Relaxed structures: CaRu2CP

Films of CaRu2CP with (100) faces were cut to different thicknesses. Each has the bulk's composition, and bare surfaces. Indices refer to the conventional cell of the ordered crystal (Cmcm). The in-plane lattice was held at the bulk's, and all atoms relaxed.

CaRu2CP (Cmcm), relaxed in PBEsol (Quantum ESPRESSO):
{"group": "Cmcm", "cell": {"a": 3.771, "b": 10.847, "c": 7.027}, "sites": [["C", "4a", 0, 0, 0], ["Ca", "4c", 0, 0.4564, 0.75], ["P", "4c", 0, 0.2687, 0.25], ["Ru", "8f", 0, 0.166, 0.5543]]}

The (100) surface of CaRu2CP (Cmcm), 3.8 Å film, relaxed in r2SCAN (VASP):
20
Lattice="10.8981 0 0 0 7.0786 0 0 0 14.8845" pbc="T T F"
C 5.449 0 6.352
C 5.449 3.539 6.352
Ru 7.23 0.304 6.564
Ru 7.23 3.235 6.564
Ru 3.668 3.844 6.564
Ru 3.668 6.774 6.564
P 2.578 1.77 6.656
Ca 10.486 1.77 6.711
Ca 0.412 5.309 6.711
P 8.32 5.309 6.656
Ca 5.037 1.77 8.174
P 8.027 1.77 8.228
P 2.871 5.309 8.228
Ca 5.861 5.309 8.174
Ru 1.781 0.304 8.321
Ru 1.781 3.235 8.321
Ru 9.117 3.844 8.321
Ru 9.117 6.774 8.321
C 0 0 8.532
C 0 3.539 8.532

The (100) surface of CaRu2CP (Cmcm), 3.8 Å film, relaxed in PBEsol (Quantum ESPRESSO):
20
Lattice="10.847 0 0 0 7.0274 0 0 0 14.8845" pbc="T T F"
C 5.423 0 6.347
C 5.423 3.514 6.347
Ru 7.195 0.324 6.584
P 2.617 1.757 6.623
Ru 7.195 3.19 6.584
Ru 3.652 3.838 6.584
P 8.23 5.271 6.623
Ru 3.652 6.703 6.584
Ca 10.438 1.757 6.73
Ca 0.409 5.271 6.73
Ca 5.014 1.757 8.154
Ca 5.833 5.271 8.154
Ru 1.772 0.324 8.301
P 8.041 1.757 8.262
Ru 1.772 3.19 8.301
Ru 9.075 3.838 8.301
P 2.806 5.271 8.262
Ru 9.075 6.703 8.301
C 0 0 8.538
C 0 3.514 8.538

The (100) surface of CaRu2CP (Cmcm), 5.7 Å film, relaxed in r2SCAN (VASP):
30
Lattice="10.8981 0 0 0 7.0786 0 0 0 16.769" pbc="T T F"
C 5.449 0 6.422
C 5.449 3.539 6.422
Ru 7.227 0.35 6.53
Ru 7.227 3.189 6.53
Ru 3.672 3.89 6.53
Ru 3.672 6.728 6.53
P 2.604 1.77 6.553
Ca 10.438 1.77 6.597
Ca 0.46 5.309 6.597
P 8.294 5.309 6.553
C 0 0 8.384
Ru 1.831 0.345 8.384
Ca 4.986 1.77 8.384
P 7.888 1.77 8.384
Ru 1.831 3.194 8.384
C 0 3.539 8.384
Ru 9.067 3.884 8.384
P 3.01 5.309 8.384
Ca 5.912 5.309 8.384
Ru 9.067 6.733 8.384
Ru 7.227 0.35 10.239
P 2.604 1.77 10.216
Ca 10.438 1.77 10.171
Ru 7.227 3.189 10.239
Ru 3.672 3.89 10.239
Ca 0.46 5.309 10.171
P 8.294 5.309 10.216
Ru 3.672 6.728 10.239
C 5.449 0 10.347
C 5.449 3.539 10.347

The (100) surface of CaRu2CP (Cmcm), 5.7 Å film, relaxed in PBEsol (Quantum ESPRESSO):
30
Lattice="10.847 0 0 0 7.0274 0 0 0 16.769" pbc="T T F"
C 5.423 0 6.423
C 5.423 3.514 6.423
Ru 7.196 0.357 6.542
Ru 7.196 3.156 6.542
Ru 3.651 3.871 6.542
Ru 3.651 6.67 6.542
P 2.623 1.757 6.568
Ca 10.382 1.757 6.63
Ca 0.465 5.271 6.63
P 8.224 5.271 6.568
C 0 0 8.384
Ru 1.826 0.351 8.384
Ca 4.969 1.757 8.384
P 7.853 1.757 8.384
Ru 1.826 3.163 8.384
C 0 3.514 8.384
Ru 9.021 3.864 8.384
P 2.994 5.271 8.384
Ca 5.878 5.271 8.384
Ru 9.021 6.677 8.384
Ca 10.382 1.757 10.138
Ca 0.465 5.271 10.138
Ru 7.196 0.357 10.227
P 2.623 1.757 10.201
Ru 7.196 3.156 10.227
Ru 3.651 3.871 10.227
P 8.224 5.271 10.201
Ru 3.651 6.67 10.227
C 5.423 0 10.346
C 5.423 3.514 10.346

The (100) surface of CaRu2CP (Cmcm), 7.5 Å film, relaxed in r2SCAN (VASP):
40
Lattice="10.8981 0 0 0 7.0786 0 0 0 18.6535" pbc="T T F"
C 5.449 0 6.379
C 5.449 3.539 6.379
Ru 7.226 0.337 6.525
Ru 7.226 3.203 6.525
Ru 3.672 3.876 6.525
Ru 3.672 6.742 6.525
P 2.612 1.77 6.551
Ca 10.426 1.77 6.607
Ca 0.472 5.309 6.607
P 8.286 5.309 6.551
Ca 4.998 1.77 8.33
P 7.952 1.77 8.318
P 2.946 5.309 8.318
Ca 5.9 5.309 8.33
C 0 0 8.386
Ru 1.816 0.36 8.357
Ru 1.816 3.179 8.357
C 0 3.539 8.386
Ru 9.082 3.9 8.357
Ru 9.082 6.718 8.357
C 5.449 0 10.268
Ru 7.265 0.36 10.296
P 2.503 1.77 10.335
Ca 10.447 1.77 10.324
Ru 7.265 3.179 10.296
C 5.449 3.539 10.268
Ru 3.633 3.9 10.296
Ca 0.451 5.309 10.324
P 8.395 5.309 10.335
Ru 3.633 6.718 10.296
Ca 4.977 1.77 12.047
Ca 5.921 5.309 12.047
Ru 1.777 0.337 12.129
P 8.061 1.77 12.102
Ru 1.777 3.203 12.129
Ru 9.121 3.876 12.129
P 2.837 5.309 12.102
Ru 9.121 6.742 12.129
C 0 0 12.274
C 0 3.539 12.274

The (100) surface of CaRu2CP (Cmcm), 7.5 Å film, relaxed in PBEsol (Quantum ESPRESSO):
40
Lattice="10.847 0 0 0 7.0274 0 0 0 18.6535" pbc="T T F"
C 5.423 0 6.392
C 5.423 3.514 6.392
Ru 7.193 0.347 6.546
Ru 7.193 3.167 6.546
Ru 3.654 3.861 6.546
Ru 3.654 6.68 6.546
P 2.623 1.757 6.571
P 8.224 5.271 6.571
Ca 10.369 1.757 6.652
Ca 0.478 5.271 6.652
Ca 4.974 1.757 8.34
P 7.913 1.757 8.339
P 2.934 5.271 8.339
Ca 5.873 5.271 8.34
C 0 0 8.399
Ru 1.811 0.365 8.368
Ru 1.811 3.149 8.368
C 0 3.514 8.399
Ru 9.036 3.879 8.368
Ru 9.036 6.663 8.368
C 5.423 0 10.255
Ru 7.235 0.365 10.285
P 2.489 1.757 10.314
Ca 10.398 1.757 10.313
Ru 7.235 3.149 10.285
C 5.423 3.514 10.255
Ru 3.612 3.879 10.285
Ca 0.449 5.271 10.313
P 8.358 5.271 10.314
Ru 3.612 6.663 10.285
Ca 4.946 1.757 12.002
Ca 5.901 5.271 12.002
Ru 1.77 0.347 12.107
P 8.046 1.757 12.082
Ru 1.77 3.167 12.107
Ru 9.077 3.861 12.107
P 2.801 5.271 12.082
Ru 9.077 6.68 12.107
C 0 0 12.261
C 0 3.514 12.261
